Relaxed structures from a DFT study of Ti on Ge's site in Ge (Fd-3m)

They can include metastable forms and reference structures, such as a clean host or a free molecule. Learned potentials proposed many of the starting structures, and made any amorphous part.

A periodic cell (Ge255Ti), relaxed in r2SCAN:
256
Lattice="-11.352 11.352 11.352 11.352 -11.352 11.352 11.352 11.352 -11.352" pbc="T T T"
Ge 11.316 11.316 -8.465
Ge 7.09 7.091 -7.087
Ge 12.777 7.098 -7.099
Ge 7.098 12.777 -7.099
Ge 9.892 9.893 -7.046
Ge 8.517 5.677 -5.671
Ge 14.195 5.68 -5.673
Ge 5.676 8.517 -5.671
Ge 11.378 8.513 -5.659
Ge 8.513 11.378 -5.659
Ge 5.679 14.195 -5.673
Ge 12.771 4.261 -4.256
Ge 9.934 7.098 -4.25
Ge 7.098 9.934 -4.25
Ge 4.261 12.771 -4.256
Ge 7.094 4.261 -4.247
Ge 4.26 7.094 -4.247
Ge 2.849 2.85 -2.821
Ge 8.503 2.842 -2.82
Ge 14.19 2.84 -2.837
Ge 5.673 5.673 -2.825
Ge 11.354 5.678 -2.832
Ge 2.841 8.503 -2.82
Ge 8.515 8.516 -2.83
Ge 5.677 11.354 -2.832
Ge 2.839 14.19 -2.837
Ge 7.077 1.436 -1.377
Ge 12.77 1.422 -1.417
Ge 4.262 4.263 -1.383
Ge 9.928 4.263 -1.41
Ge 15.607 4.262 -1.419
Ge 1.436 7.078 -1.377
Ge 7.095 7.095 -1.411
Ge 12.773 7.109 -1.426
Ge 4.263 9.929 -1.41
Ge 9.938 9.938 -1.418
Ge 1.422 12.77 -1.417
Ge 7.109 12.774 -1.426
Ge 4.262 15.608 -1.419
Ge 8.516 0.007 0.006
Ge 14.19 0.002 0.001
Ge 11.35 2.839 0.003
Ge 17.025 2.843 0.003
Ge 8.504 5.672 0.013
Ge 14.189 5.684 -0.002
Ge 0.006 8.516 0.006
Ge 5.672 8.504 0.013
Ge 11.352 8.516 0.002
Ge 2.839 11.351 0.003
Ge 8.515 11.352 0.002
Ge 0.001 14.19 0.001
Ge 5.684 14.19 -0.002
Ge 2.843 17.025 0.003
Ge 5.635 2.83 0.066
Ge 2.829 5.636 0.066
Ge 7.077 -1.376 1.435
Ge 12.77 -1.416 1.421
Ge 9.928 1.429 1.428
Ge 15.607 1.422 1.421
Ge 21.241 1.393 1.393
Ge 7.071 4.28 1.447
Ge 12.77 4.262 1.418
Ge -1.377 7.078 1.435
Ge 4.28 7.071 1.447
Ge 9.93 7.097 1.42
Ge 1.429 9.928 1.428
Ge 7.097 9.93 1.42
Ge -1.417 12.77 1.421
Ge 4.261 12.77 1.418
Ge 1.421 15.607 1.421
Ge 1.393 21.241 1.393
Ti 1.542 1.542 1.541
Ge 4.117 1.614 1.613
Ge 1.613 4.117 1.612
Ge 2.849 -2.821 2.849
Ge 8.503 -2.819 2.841
Ge 14.19 -2.837 2.839
Ge 11.351 0.004 2.839
Ge 17.025 0.004 2.842
Ge 5.635 0.067 2.828
Ge -2.821 2.85 2.849
Ge 8.498 2.842 2.84
Ge 14.188 2.841 2.84
Ge 0.066 5.635 2.828
Ge 11.347 5.675 2.838
Ge -2.819 8.503 2.841
Ge 2.841 8.498 2.841
Ge 8.508 8.508 2.843
Ge 5.674 11.347 2.838
Ge 0.003 11.351 2.839
Ge -2.837 14.19 2.839
Ge 2.841 14.189 2.84
Ge 0.004 17.025 2.842
Ge 5.62 5.62 2.918
Ge 4.043 4.043 4.038
Ge 1.609 1.609 4.117
Ge 7.081 7.081 4.247
Ge 12.771 -4.255 4.26
Ge 7.094 -4.246 4.26
Ge 4.262 -1.382 4.262
Ge 9.928 -1.409 4.262
Ge 15.607 -1.418 4.261
Ge 7.07 1.448 4.279
Ge 12.77 1.418 4.261
Ge -1.383 4.263 4.262
Ge 9.925 4.257 4.256
Ge 15.611 4.259 4.258
Ge -4.247 7.094 4.26
Ge 1.447 7.07 4.278
Ge 12.771 7.093 4.252
Ge -1.409 9.929 4.262
Ge 4.256 9.925 4.256
Ge 9.932 9.933 4.251
Ge -4.255 12.771 4.26
Ge 1.418 12.77 4.261
Ge 7.093 12.772 4.252
Ge -1.419 15.608 4.261
Ge 4.258 15.611 4.258
Ge 2.828 0.066 5.635
Ge 0.065 2.828 5.635
Ge 5.617 2.919 5.616
Ge 2.919 5.617 5.615
Ge 8.517 -5.67 5.676
Ge 14.195 -5.672 5.679
Ge 5.673 -2.824 5.672
Ge 11.354 -2.831 5.677
Ge 8.504 0.014 5.671
Ge 14.189 -0.002 5.683
Ge 11.347 2.839 5.674
Ge -2.825 5.673 5.672
Ge 8.504 5.675 5.674
Ge 14.188 5.676 5.675
Ge -5.671 8.518 5.676
Ge 0.014 8.504 5.671
Ge 5.675 8.504 5.674
Ge 11.347 8.509 5.669
Ge 2.838 11.347 5.674
Ge 8.508 11.348 5.669
Ge -2.832 11.354 5.677
Ge -5.673 14.195 5.679
Ge -0.002 14.19 5.683
Ge 5.676 14.188 5.675
Ge 7.091 -7.086 7.09
Ge 12.777 -7.098 7.097
Ge 4.261 -4.246 7.093
Ge 9.934 -4.25 7.098
Ge 1.436 -1.377 7.077
Ge 7.095 -1.41 7.094
Ge 12.773 -1.425 7.108
Ge -1.378 1.436 7.077
Ge 4.279 1.448 7.069
Ge 9.93 1.421 7.096
Ge 7.079 4.248 7.079
Ge -4.247 4.261 7.093
Ge 1.448 4.279 7.068
Ge 12.771 4.253 7.092
Ge -7.086 7.091 7.09
Ge -1.411 7.095 7.094
Ge 4.248 7.079 7.078
Ge 9.93 7.087 7.086
Ge -4.25 9.934 7.098
Ge 1.42 9.93 7.096
Ge 7.086 9.931 7.086
Ge 12.774 9.928 7.079
Ge -7.098 12.777 7.097
Ge -1.425 12.774 7.108
Ge 4.252 12.772 7.092
Ge 9.927 12.774 7.079
Ge 5.676 -5.67 8.517
Ge 11.378 -5.658 8.513
Ge 2.841 -2.819 8.503
Ge 8.515 -2.829 8.515
Ge 0.006 0.007 8.515
Ge 5.671 0.014 8.502
Ge 11.352 0.003 8.515
Ge -2.82 2.842 8.503
Ge 2.841 2.841 8.497
Ge 8.507 2.844 8.506
Ge -5.671 5.677 8.517
Ge 0.014 5.672 8.502
Ge 5.675 5.675 8.503
Ge 11.347 5.67 8.508
Ge -2.83 8.516 8.515
Ge 2.844 8.507 8.506
Ge 8.498 8.498 8.498
Ge 14.178 8.504 8.503
Ge 5.669 11.348 8.508
Ge 11.325 11.325 8.487
Ge -5.658 11.379 8.513
Ge 0.003 11.352 8.515
Ge 8.504 14.179 8.503
Ge 9.893 -7.046 9.893
Ge 7.098 -4.25 9.933
Ge 4.263 -1.409 9.927
Ge 9.938 -1.417 9.937
Ge 1.429 1.429 9.927
Ge 7.097 1.421 9.929
Ge -1.409 4.263 9.927
Ge 4.256 4.257 9.924
Ge 9.932 4.252 9.931
Ge -4.25 7.098 9.933
Ge 1.42 7.097 9.929
Ge 7.086 7.087 9.93
Ge 12.774 7.08 9.927
Ge -7.046 9.893 9.893
Ge -1.418 9.938 9.937
Ge 4.251 9.932 9.931
Ge 9.913 9.913 9.913
Ge 7.079 12.774 9.927
Ge 11.317 -8.464 11.316
Ge 2.839 0.004 11.35
Ge 0.004 2.84 11.35
Ge 5.674 2.839 11.346
Ge 2.839 5.675 11.346
Ge 8.508 5.669 11.347
Ge 5.669 8.508 11.347
Ge 11.325 8.488 11.325
Ge -8.464 11.317 11.317
Ge 8.488 11.325 11.325
Ge 8.513 -5.658 11.378
Ge 5.677 -2.831 11.353
Ge 8.515 0.003 11.351
Ge -2.832 5.678 11.353
Ge -5.658 8.513 11.378
Ge 0.003 8.515 11.351
Ge 7.098 -7.098 12.776
Ge 4.261 -4.255 12.77
Ge 1.422 -1.416 12.769
Ge 7.109 -1.425 12.773
Ge -1.416 1.422 12.769
Ge 4.262 1.419 12.769
Ge -4.255 4.261 12.77
Ge 1.418 4.262 12.769
Ge 7.093 4.252 12.771
Ge -7.098 7.098 12.776
Ge -1.425 7.109 12.773
Ge 4.252 7.093 12.771
Ge 9.927 7.08 12.773
Ge 7.079 9.928 12.773
Ge 5.679 -5.672 14.194
Ge 2.84 -2.836 14.189
Ge 0.002 0.002 14.189
Ge 5.684 -0.002 14.189
Ge -2.837 2.84 14.189
Ge 2.841 2.841 14.188
Ge -5.673 5.68 14.194
Ge -0.002 5.684 14.189
Ge 5.676 5.676 14.187
Ge 8.503 8.504 14.178
Ge 4.262 -1.418 15.607
Ge 1.422 1.422 15.606
Ge -1.419 4.262 15.607
Ge 4.258 4.258 15.611
Ge 2.843 0.004 17.025
Ge 0.004 2.843 17.025
Ge 1.393 1.393 21.24

A periodic cell (Ge255Ti), relaxed in HSE06:
256
Lattice="-11.372 11.372 11.372 11.372 -11.372 11.372 11.372 11.372 -11.372" pbc="T T T"
Ge 9.914 12.758 -9.915
Ge 8.528 8.527 -8.528
Ge 11.368 11.356 -8.512
Ge 8.512 14.212 -8.512
Ge 7.106 7.106 -7.106
Ge 12.793 7.107 -7.107
Ge 9.948 9.936 -7.093
Ge 7.093 12.792 -7.093
Ge 8.529 5.685 -5.685
Ge 14.214 5.686 -5.686
Ge 5.685 8.529 -5.685
Ge 11.373 8.521 -5.677
Ge 8.528 11.372 -5.684
Ge 5.677 14.217 -5.677
Ge 7.108 4.265 -4.265
Ge 12.793 4.264 -4.264
Ge 4.264 7.107 -4.264
Ge 9.95 7.103 -4.259
Ge 7.106 9.95 -4.263
Ge 4.259 12.793 -4.259
Ge 8.529 2.843 -2.843
Ge 14.215 2.843 -2.843
Ge 5.686 5.686 -2.843
Ge 11.372 5.683 -2.84
Ge 2.843 8.529 -2.843
Ge 8.529 8.529 -2.842
Ge 5.685 11.373 -2.842
Ge 2.84 14.216 -2.84
Ge 7.108 1.421 -1.421
Ge 12.794 1.423 -1.42
Ge 18.478 1.422 -1.421
Ge 4.265 4.264 -1.421
Ge 9.95 4.263 -1.42
Ge 15.636 4.265 -1.421
Ge 1.421 7.108 -1.421
Ge 7.108 7.108 -1.421
Ge 12.793 7.107 -1.421
Ge 4.265 9.952 -1.421
Ge 9.951 9.951 -1.421
Ge 1.42 12.793 -1.42
Ge 7.107 12.794 -1.421
Ge 4.264 15.636 -1.421
Ge 1.421 18.479 -1.421
Ge 8.529 0 0
Ge 14.215 0 0
Ti 0.002 2.843 -0.002
Ge 5.686 2.843 0
Ge 11.372 2.843 0
Ge 17.057 2.843 0
Ge 2.86 5.703 0.004
Ge 8.528 5.686 0
Ge 14.215 5.686 0
Ge 0 8.53 0
Ge 5.694 8.538 -0.002
Ge 11.372 8.529 0
Ge 2.842 11.372 0
Ge 8.532 11.375 0
Ge 0 14.215 0
Ge 5.685 14.215 0
Ge 2.843 17.058 0
Ge 0 19.9 0
Ge 1.421 -1.422 1.421
Ge 7.108 -1.422 1.422
Ge 12.793 -1.421 1.421
Ge 4.265 1.422 1.421
Ge 9.95 1.423 1.421
Ge 15.636 1.421 1.422
Ge 7.108 4.264 1.422
Ge 12.794 4.263 1.42
Ge -1.422 7.108 1.421
Ge 4.279 7.122 1.424
Ge 9.95 7.107 1.421
Ge 1.421 9.951 1.422
Ge 7.112 9.956 1.422
Ge -1.421 12.793 1.42
Ge 4.264 12.794 1.421
Ge 1.42 15.637 1.421
Ge -1.422 18.479 1.422
Ge 1.458 4.301 1.459
Ge 2.842 -2.843 2.843
Ge 8.529 -2.843 2.842
Ge 14.214 -2.843 2.843
Ge 5.686 0 2.843
Ge 11.372 0.003 2.84
Ge 17.056 -0.001 2.844
Ge 8.529 2.843 2.843
Ge 14.215 2.843 2.843
Ge 5.688 5.687 2.844
Ge 11.371 5.683 2.84
Ge -2.843 8.529 2.843
Ge 2.844 8.531 2.844
Ge 8.529 8.529 2.843
Ge 0 11.372 2.843
Ge 5.686 11.373 2.843
Ge -2.84 14.216 2.84
Ge 2.839 14.214 2.84
Ge -0.001 17.058 2.843
Ge 2.86 2.847 2.861
Ge 0.003 5.703 2.86
Ge 7.106 -4.264 4.263
Ge 12.793 -4.264 4.264
Ge 4.264 -1.421 4.264
Ge 9.949 -1.416 4.26
Ge 15.634 -1.422 4.266
Ge 1.421 1.422 4.265
Ge 7.108 1.421 4.265
Ge 12.793 1.422 4.265
Ge -1.422 4.264 4.265
Ge 4.279 4.267 4.28
Ge 9.95 4.264 4.264
Ge 15.635 4.265 4.265
Ge -4.264 7.107 4.264
Ge 1.423 7.122 4.279
Ge 7.109 7.108 4.266
Ge 12.794 7.102 4.259
Ge -1.422 9.952 4.265
Ge 4.265 9.952 4.266
Ge 9.95 9.95 4.264
Ge -4.259 12.793 4.259
Ge 1.42 12.794 4.265
Ge 7.107 12.794 4.264
Ge -1.421 15.636 4.265
Ge 4.259 15.637 4.259
Ge 8.528 -5.685 5.684
Ge 14.214 -5.686 5.686
Ge 5.685 -2.842 5.686
Ge 11.374 -2.834 5.677
Ge 2.843 0 5.686
Ge 8.529 0.001 5.686
Ge 14.214 0.001 5.687
Ge 0 2.843 5.687
Ge 5.695 2.841 5.695
Ge 11.372 2.843 5.686
Ge -2.843 5.686 5.686
Ge 2.843 5.687 5.688
Ge 8.529 5.685 5.687
Ge 14.214 5.685 5.686
Ge -5.686 8.528 5.686
Ge -0.002 8.538 5.695
Ge 5.686 8.53 5.687
Ge 11.37 8.52 5.677
Ge -2.843 11.373 5.686
Ge 2.842 11.373 5.687
Ge 8.528 11.372 5.686
Ge -5.677 14.217 5.677
Ge 0 14.215 5.686
Ge 5.677 14.213 5.677
Ge 12.793 -7.108 7.107
Ge 4.262 -4.264 7.107
Ge 9.948 -4.25 7.093
Ge 1.421 -1.422 7.108
Ge 7.106 -1.42 7.107
Ge 12.793 -1.421 7.108
Ge -1.422 1.421 7.108
Ge 4.265 1.422 7.108
Ge 9.951 1.422 7.108
Ge -4.265 4.264 7.108
Ge 1.421 4.265 7.108
Ge 7.113 4.265 7.113
Ge 12.792 4.264 7.108
Ge -7.107 7.106 7.107
Ge -1.422 7.108 7.108
Ge 4.265 7.108 7.109
Ge 9.95 7.107 7.107
Ge -4.263 9.949 7.107
Ge 12.795 9.935 7.092
Ge 1.422 9.956 7.113
Ge 7.107 9.951 7.108
Ge -7.092 12.792 7.092
Ge -1.422 12.794 7.108
Ge 4.263 12.794 7.107
Ge 7.093 15.638 7.093
Ge 5.683 -5.685 8.528
Ge 11.368 -5.669 8.512
Ge 2.842 -2.843 8.53
Ge 8.528 -2.841 8.528
Ge 0 0 8.529
Ge 5.685 0.001 8.53
Ge 11.372 0 8.529
Ge -2.844 2.843 8.529
Ge 2.843 2.843 8.529
Ge 8.532 2.842 8.532
Ge -5.686 5.685 8.53
Ge 0 5.686 8.529
Ge 5.686 5.685 8.53
Ge 11.371 5.686 8.529
Ge -8.528 8.527 8.528
Ge -2.842 8.529 8.53
Ge 2.842 8.529 8.53
Ge 8.529 8.529 8.529
Ge -5.684 11.371 8.528
Ge -0.001 11.375 8.532
Ge 5.685 11.372 8.529
Ge 11.375 11.354 8.511
Ge -8.511 14.211 8.511
Ge 8.512 14.219 8.512
Ge 9.913 -7.07 9.915
Ge 7.092 -4.249 9.949
Ge 4.258 -1.416 9.95
Ge 1.42 1.423 9.95
Ge -1.421 4.263 9.95
Ge -4.259 7.102 9.95
Ge -7.093 9.936 9.949
Ge -9.913 12.755 9.912
Ge 9.95 -1.421 9.95
Ge 7.107 1.422 9.951
Ge 4.264 4.264 9.951
Ge 9.951 4.265 9.952
Ge 1.421 7.107 9.951
Ge 7.107 7.107 9.951
Ge 9.951 9.95 9.951
Ge -1.422 9.951 9.951
Ge 4.263 9.95 9.951
Ge 8.511 -5.668 11.368
Ge 5.676 -2.834 11.374
Ge 2.839 0.003 11.373
Ge 8.529 0 11.372
Ge -0.001 2.843 11.372
Ge 5.685 2.843 11.372
Ge -2.84 5.683 11.373
Ge 2.84 5.683 11.372
Ge 8.528 5.686 11.372
Ge -5.677 8.52 11.374
Ge 0 8.529 11.372
Ge 5.677 8.52 11.37
Ge -8.512 11.355 11.368
Ge 8.512 11.355 11.376
Ge 7.107 -7.107 12.793
Ge 4.263 -4.264 12.794
Ge 1.42 -1.421 12.794
Ge 7.107 -1.421 12.794
Ge -1.421 1.423 12.794
Ge 4.264 1.422 12.793
Ge -4.265 4.264 12.793
Ge 1.42 4.263 12.794
Ge 7.107 4.264 12.793
Ge -7.108 7.107 12.794
Ge -1.421 7.107 12.793
Ge 4.259 7.102 12.794
Ge 7.093 9.936 12.796
Ge 5.685 -5.686 14.215
Ge 2.842 -2.843 14.214
Ge -0.001 0 14.215
Ge 5.686 0 14.214
Ge -2.844 2.843 14.215
Ge 2.842 2.843 14.215
Ge -5.687 5.686 14.214
Ge -0.001 5.686 14.215
Ge 5.685 5.685 14.215
Ge 4.265 -1.422 15.635
Ge 1.421 1.421 15.636
Ge -1.422 4.265 15.636
Ge 4.264 4.265 15.636
Ge 2.844 -0.001 17.056
Ge 0 2.843 17.057
Ge -1.421 1.422 18.479

A periodic cell (Ge255Ti, charge -1, net moment 1 μB), relaxed in r2SCAN:
256
Lattice="-11.352 11.352 11.352 11.352 -11.352 11.352 11.352 11.352 -11.352" pbc="T T T"
Ge 9.927 12.769 -9.927
Ge 8.518 8.509 -8.507
Ge 11.351 11.349 -8.512
Ge 7.095 7.092 -7.09
Ge 9.935 9.93 -7.088
Ge 7.092 12.771 -7.094
Ge 11.36 8.506 -5.682
Ge 8.512 11.352 -5.676
Ge 5.674 14.191 -5.674
Ge 7.097 4.259 -4.256
Ge 9.937 7.096 -4.257
Ge 15.592 7.065 -4.28
Ge 7.091 9.935 -4.255
Ge 12.771 9.927 -4.257
Ge 9.929 12.772 -4.256
Ge 17.049 5.64 -2.894
Ge 11.363 5.67 -2.853
Ge 14.198 8.501 -2.852
Ge 5.676 5.68 -2.837
Ge 2.84 8.522 -2.837
Ge 8.514 8.514 -2.841
Ge 5.675 11.357 -2.835
Ge 11.352 11.35 -2.841
Ge 2.837 14.193 -2.832
Ge 8.511 14.191 -2.835
Ge 5.674 17.027 -2.831
Ge 15.603 4.263 -1.456
Ge 1.426 1.417 -1.415
Ge 7.096 1.422 -1.422
Ge 18.448 1.413 -1.396
Ge 4.255 4.26 -1.42
Ge 9.94 4.26 -1.427
Ge 1.419 7.105 -1.42
Ge 7.093 7.103 -1.415
Ge 12.771 7.095 -1.427
Ge 4.255 9.943 -1.412
Ge 9.928 9.937 -1.42
Ge 1.419 12.772 -1.413
Ge 7.086 12.781 -1.412
Ge 4.256 15.609 -1.409
Ge 1.423 18.44 -1.414
Ge 2.841 -0.005 0.004
Ge 8.512 0 -0.002
Ge 14.181 0.01 -0.002
Ge 0.014 2.827 0.017
Ge 5.674 2.838 -0.002
Ge 11.362 2.836 -0.014
Ge 17.009 2.852 -0.014
Ge 2.836 5.681 -0.001
Ge 8.515 5.674 -0.007
Ge 14.194 5.672 -0.014
Ge -0.001 8.522 0
Ge 5.676 8.526 0.008
Ge 11.351 8.514 -0.008
Ge 2.846 11.366 0.013
Ge 8.508 11.356 -0.001
Ge 0.009 14.196 0.009
Ge 5.671 14.194 0.019
Ge 2.837 17.028 0.013
Ge 0.005 19.856 0.01
Ge 1.423 -1.423 1.426
Ge 12.766 -1.417 1.417
Ge 18.445 -1.426 1.432
Ge 4.259 1.418 1.421
Ge 9.937 1.421 1.41
Ge 15.608 1.422 1.414
Ge 1.425 4.262 1.428
Ge 7.094 4.26 1.417
Ge 12.772 4.259 1.41
Ge 18.44 4.254 1.413
Ge 4.253 7.104 1.42
Ge 9.931 7.097 1.414
Ge 15.605 7.094 1.41
Ge 1.419 9.941 1.419
Ge 7.079 9.965 1.433
Ge -1.415 12.772 1.418
Ge 4.24 12.795 1.45
Ge 9.898 12.788 1.429
Ge 1.439 15.594 1.439
Ge -1.416 18.438 1.429
Ge 14.183 -2.838 2.84
Ge 5.675 -0.006 2.839
Ge 11.346 -0.001 2.838
Ge 17.023 0.003 2.838
Ge 2.841 2.837 2.842
Ge 8.513 2.837 2.833
Ge 14.187 2.84 2.835
Ge -0.002 5.682 2.84
Ge 5.673 5.68 2.835
Ge 11.35 5.675 2.833
Ge -2.837 8.521 2.84
Ge 2.842 8.529 2.842
Ge 8.496 8.514 2.824
Ge 0.011 11.367 2.844
Ge -2.832 14.19 2.841
Ge 0.013 17.026 2.84
Ge 2.837 19.853 2.838
Ge 5.697 11.409 2.874
Ge 8.454 14.182 2.86
Ge 2.905 14.27 2.905
Ge 5.593 16.968 2.898
Ge 9.987 9.892 4.212
Ge 1.448 12.794 4.238
Ge 4.256 -1.429 4.257
Ge 9.925 -1.423 4.252
Ge 15.604 -1.419 4.258
Ge 1.418 1.418 4.259
Ge 7.094 1.417 4.254
Ge 12.767 1.42 4.255
Ge -1.421 4.261 4.257
Ge 4.258 4.259 4.259
Ge 9.93 4.257 4.254
Ge 15.61 4.256 4.255
Ge 1.421 7.105 4.256
Ge 7.087 7.101 4.261
Ge 12.777 7.086 4.252
Ge -1.411 9.941 4.254
Ge 4.251 9.971 4.251
Ge -4.255 12.77 4.256
Ge -1.408 15.607 4.259
Ge 1.439 18.427 4.272
Ge 6.934 12.949 4.371
Ge 4.491 15.383 4.484
Ge 8.545 11.295 5.602
Ge 2.905 16.961 5.597
Ge 5.671 -2.856 5.672
Ge 11.337 -2.845 5.676
Ge 17.025 -2.838 5.676
Ge 2.837 -0.005 5.674
Ge 8.511 -0.003 5.676
Ge 14.184 0 5.677
Ge -0.003 2.839 5.676
Ge 5.674 2.836 5.676
Ge 11.349 2.839 5.676
Ge -2.839 5.682 5.678
Ge 2.835 5.679 5.674
Ge 8.508 5.676 5.673
Ge 14.193 5.672 5.678
Ge -5.678 8.516 5.676
Ge 0.01 8.528 5.679
Ge 5.658 8.53 5.663
Ge 11.366 8.497 5.688
Ge -2.834 11.355 5.677
Ge 2.872 11.408 5.694
Ge -5.675 14.189 5.677
Ge 0.021 14.193 5.674
Ge -2.832 17.025 5.676
Ge 4.368 12.95 6.917
Ti 6.984 12.949 6.917
Ge 6.933 15.496 6.916
Ge 9.898 -4.268 7.078
Ge 15.603 -4.257 7.095
Ge 7.086 -1.426 7.085
Ge 12.761 -1.422 7.094
Ge 4.252 1.417 7.095
Ge 9.929 1.418 7.094
Ge 15.604 1.42 7.097
Ge -4.258 4.26 7.097
Ge 1.416 4.26 7.095
Ge 7.092 4.256 7.095
Ge 12.77 4.256 7.096
Ge -7.093 7.093 7.097
Ge -1.415 7.104 7.093
Ge 4.256 7.1 7.092
Ge 9.927 7.09 7.097
Ge -4.256 9.937 7.093
Ge 7.098 9.911 7.102
Ge 1.438 9.964 7.082
Ge -7.096 12.772 7.094
Ge -1.41 12.779 7.087
Ge 9.938 12.752 7.114
Ge 1.449 15.628 7.073
Ge 14.186 -8.512 8.511
Ge 11.357 -5.654 8.491
Ge 8.508 -2.836 8.511
Ge 5.676 -0.003 8.51
Ge 11.352 0.004 8.517
Ge 2.832 2.837 8.515
Ge 8.512 2.839 8.515
Ge -0.006 5.676 8.515
Ge 5.671 5.676 8.512
Ge 11.351 5.675 8.518
Ge -8.512 8.511 8.519
Ge -2.84 8.516 8.514
Ge 2.828 8.516 8.504
Ge 8.515 8.507 8.531
Ge 5.574 11.346 8.521
Ge 11.356 11.336 8.531
Ge -5.677 11.354 8.513
Ge 0.004 11.357 8.51
Ge -2.834 14.19 8.511
Ge 2.872 14.172 8.459
Ge 8.542 -8.438 8.57
Ge 7.079 -4.271 9.902
Ge 4.255 -1.425 9.924
Ge 9.928 -1.418 9.929
Ge 1.409 1.421 9.937
Ge 7.091 1.418 9.931
Ge -1.427 4.263 9.937
Ge 4.252 4.257 9.933
Ge 9.935 4.25 9.937
Ge -4.258 7.099 9.935
Ge 1.414 7.098 9.932
Ge 7.093 7.082 9.942
Ge -7.09 9.932 9.934
Ge -1.417 9.938 9.929
Ge 9.938 9.92 9.947
Ge 1.438 12.785 9.903
Ge 9.987 -7.051 9.973
Ge 4.24 9.892 9.973
Ge 5.676 -2.846 11.341
Ge 2.84 0 11.344
Ge 8.496 -5.662 11.352
Ge 8.514 0.003 11.352
Ge -0.014 2.839 11.359
Ge 5.673 2.838 11.353
Ge -2.852 5.674 11.36
Ge 2.831 5.675 11.353
Ge 8.518 5.669 11.357
Ge -5.683 8.509 11.357
Ge -0.007 8.514 11.352
Ge 5.682 8.492 11.375
Ge 8.515 11.336 11.359
Ge 9.931 -4.252 12.769
Ge 1.419 -1.417 12.762
Ge 7.093 -1.422 12.764
Ge 4.251 1.419 12.772
Ge -4.284 4.285 12.792
Ge 1.408 4.26 12.774
Ge 7.095 4.252 12.775
Ge -7.083 7.081 12.786
Ge -1.427 7.096 12.771
Ge 4.25 7.082 12.784
Ge -4.258 9.931 12.767
Ge 8.508 -8.51 14.19
Ge 5.673 -5.673 14.187
Ge 2.836 -2.836 14.186
Ge 0.005 0.023 14.168
Ge 5.676 0 14.187
Ge 2.831 2.841 14.191
Ge -0.017 5.671 14.196
Ge 5.676 5.669 14.197
Ge -2.852 8.507 14.192
Ge 7.094 -4.254 15.607
Ge 4.255 -1.418 15.607
Ge 1.409 1.426 15.616
Ge -1.462 4.263 15.603
Ge 4.255 4.254 15.613
Ge -4.284 7.075 15.581
Ge 1.408 7.093 15.607
Ge 2.835 0.003 17.026
Ge -0.033 2.846 17.02
Ge -2.898 5.654 17.036
Ge 2.831 5.675 17.025
Ge 1.426 -1.421 18.45
Ge 1.409 4.25 18.44
